Relaxed crystal structures

HfVTe4 (P2/m), relaxed in r2SCAN+rVV10:
{"group": "P2/m", "cell": {"a": 6.67, "b": 3.813, "c": 6.641, "beta": 90.1}, "sites": [["Hf", "1a", 0, 0, 0], ["V", "1e", 0.5, 0.5, 0], ["Te", "2m", 0.3444, 0, 0.7459], ["Te", "2n", 0.1754, 0.5, 0.2656]]}

NiPtTe4 (P2/m), relaxed in r2SCAN+rVV10:
{"group": "P2/m", "cell": {"a": 6.846, "b": 3.949, "c": 5.277, "beta": 89.84}, "sites": [["Pt", "1a", 0, 0, 0], ["Ni", "1e", 0.5, 0.5, 0], ["Te", "2m", 0.3436, 0, 0.7544], ["Te", "2n", 0.1739, 0.5, 0.2608]]}

InSbTe4 (P2/m), relaxed in r2SCAN+rVV10:
{"group": "P2/m", "cell": {"a": 7.565, "b": 4.187, "c": 5.914, "beta": 83.93}, "sites": [["Sb", "1a", 0, 0, 0], ["In", "1e", 0.5, 0.5, 0], ["Te", "2m", 0.3537, 0, 0.7012], ["Te", "2n", 0.1602, 0.5, 0.2897]]}

BiSbTe4 (P2/m), relaxed in r2SCAN+rVV10:
{"group": "P2/m", "cell": {"a": 7.676, "b": 4.316, "c": 6.023, "beta": 82.82}, "sites": [["Sb", "1a", 0, 0, 0], ["Bi", "1e", 0.5, 0.5, 0], ["Te", "2m", 0.3492, 0, 0.6941], ["Te", "2n", 0.1402, 0.5, 0.2993]]}

HfSbTe4 (P2/m), relaxed in r2SCAN+rVV10:
{"group": "P2/m", "cell": {"a": 7.353, "b": 3.967, "c": 6.631, "beta": 88.99}, "sites": [["Sb", "1a", 0, 0, 0], ["Hf", "1e", 0.5, 0.5, 0], ["Te", "2m", 0.3417, 0, 0.7402], ["Te", "2n", 0.1838, 0.5, 0.2644]]}

YHfTe4 (P2/m), relaxed in r2SCAN+rVV10:
{"group": "P2/m", "cell": {"a": 7.199, "b": 4.067, "c": 6.67, "beta": 89.57}, "sites": [["Y", "1a", 0, 0, 0], ["Hf", "1e", 0.5, 0.5, 0], ["Te", "2m", 0.3485, 0, 0.7399], ["Te", "2n", 0.1853, 0.5, 0.2693]]}

PtSbTe4 (P2/m), relaxed in r2SCAN+rVV10:
{"group": "P2/m", "cell": {"a": 7.211, "b": 4.097, "c": 5.759, "beta": 89.18}, "sites": [["Sb", "1a", 0, 0, 0], ["Pt", "1e", 0.5, 0.5, 0], ["Te", "2m", 0.3641, 0, 0.7428], ["Te", "2n", 0.1932, 0.5, 0.2895]]}

PdInTe4 (P2/m), relaxed in r2SCAN+rVV10:
{"group": "P2/m", "cell": {"a": 7.275, "b": 4.175, "c": 5.344, "beta": 90.19}, "sites": [["In", "1a", 0, 0, 0], ["Pd", "1e", 0.5, 0.5, 0], ["Te", "2m", 0.3508, 0, 0.7344], ["Te", "2n", 0.1972, 0.5, 0.2949]]}

PdSnTe4 (P2/m), relaxed in r2SCAN+rVV10:
{"group": "P2/m", "cell": {"a": 7.209, "b": 4.167, "c": 5.469, "beta": 89.47}, "sites": [["Sn", "1a", 0, 0, 0], ["Pd", "1e", 0.5, 0.5, 0], ["Te", "2m", 0.3576, 0, 0.7346], ["Te", "2n", 0.1892, 0.5, 0.2979]]}

NiInTe4 (P2/m), relaxed in r2SCAN+rVV10:
{"group": "P2/m", "cell": {"a": 7.223, "b": 4.059, "c": 5.313, "beta": 89.37}, "sites": [["In", "1a", 0, 0, 0], ["Ni", "1e", 0.5, 0.5, 0], ["Te", "2m", 0.359, 0, 0.744], ["Te", "2n", 0.2069, 0.5, 0.2909]]}

PdGaTe4 (P2/m), relaxed in r2SCAN+rVV10:
{"group": "P2/m", "cell": {"a": 7.017, "b": 4.092, "c": 5.299, "beta": 90.42}, "sites": [["Ga", "1a", 0, 0, 0], ["Pd", "1e", 0.5, 0.5, 0], ["Te", "2m", 0.3397, 0, 0.7329], ["Te", "2n", 0.1822, 0.5, 0.2837]]}

PdAlTe4 (P2/m), relaxed in r2SCAN+rVV10:
{"group": "P2/m", "cell": {"a": 6.963, "b": 4.062, "c": 5.447, "beta": 91.06}, "sites": [["Al", "1a", 0, 0, 0], ["Pd", "1e", 0.5, 0.5, 0], ["Te", "2m", 0.3357, 0, 0.7426], ["Te", "2n", 0.1795, 0.5, 0.2743]]}

PtInTe4 (P2/m), relaxed in r2SCAN+rVV10:
{"group": "P2/m", "cell": {"a": 7.291, "b": 4.144, "c": 5.4, "beta": 89.9}, "sites": [["In", "1a", 0, 0, 0], ["Pt", "1e", 0.5, 0.5, 0], ["Te", "2m", 0.3517, 0, 0.7375], ["Te", "2n", 0.1988, 0.5, 0.2903]]}

MgPtTe4 (P2/m), relaxed in r2SCAN+rVV10:
{"group": "P2/m", "cell": {"a": 7.389, "b": 4.052, "c": 5.316, "beta": 91.6}, "sites": [["Mg", "1a", 0, 0, 0], ["Pt", "1e", 0.5, 0.5, 0], ["Te", "2m", 0.3346, 0, 0.733], ["Te", "2n", 0.2111, 0.5, 0.283]]}

PdInTe4 (C2/c), relaxed in r2SCAN+rVV10:
{"group": "C2/c", "cell": {"a": 10.786, "b": 8.359, "c": 7.254, "beta": 89.52}, "sites": [["Pd", "4e", 0, 0.1215, 0.25], ["In", "4e", 0, 0.6286, 0.25], ["Te", "8f", 0.8655, 0.1065, 0.5694], ["Te", "8f", 0.8573, 0.6438, 0.6085]]}

PdInTe4 (Cmcm), relaxed in r2SCAN+rVV10:
{"group": "Cmcm", "cell": {"a": 6.708, "b": 11.901, "c": 8.767}, "sites": [["Pd", "4a", 0, 0, 0], ["In", "4c", 0, 0.328, 0.25], ["Te", "8f", 0, 0.2255, 0.9694], ["Te", "8g", 0.2511, 0.5197, 0.25]]}

PdInTe4 (P-1), relaxed in r2SCAN+rVV10:
{"group": "P-1", "cell": {"a": 6.837, "b": 8.419, "c": 7.201, "alpha": 89.28, "beta": 122.72, "gamma": 74.17}, "sites": [["Pd", "2i", 0.0027, 0.1207, 0.25], ["In", "2i", -0.0038, 0.6249, 0.25], ["Te", "2i", 0.7375, 0.1639, 0.4316], ["Te", "2i", 0.7332, 0.9514, 0.9342], ["Te", "2i", 0.7089, 0.7088, 0.4542], ["Te", "2i", 0.7163, 0.4174, 0.9499]]}
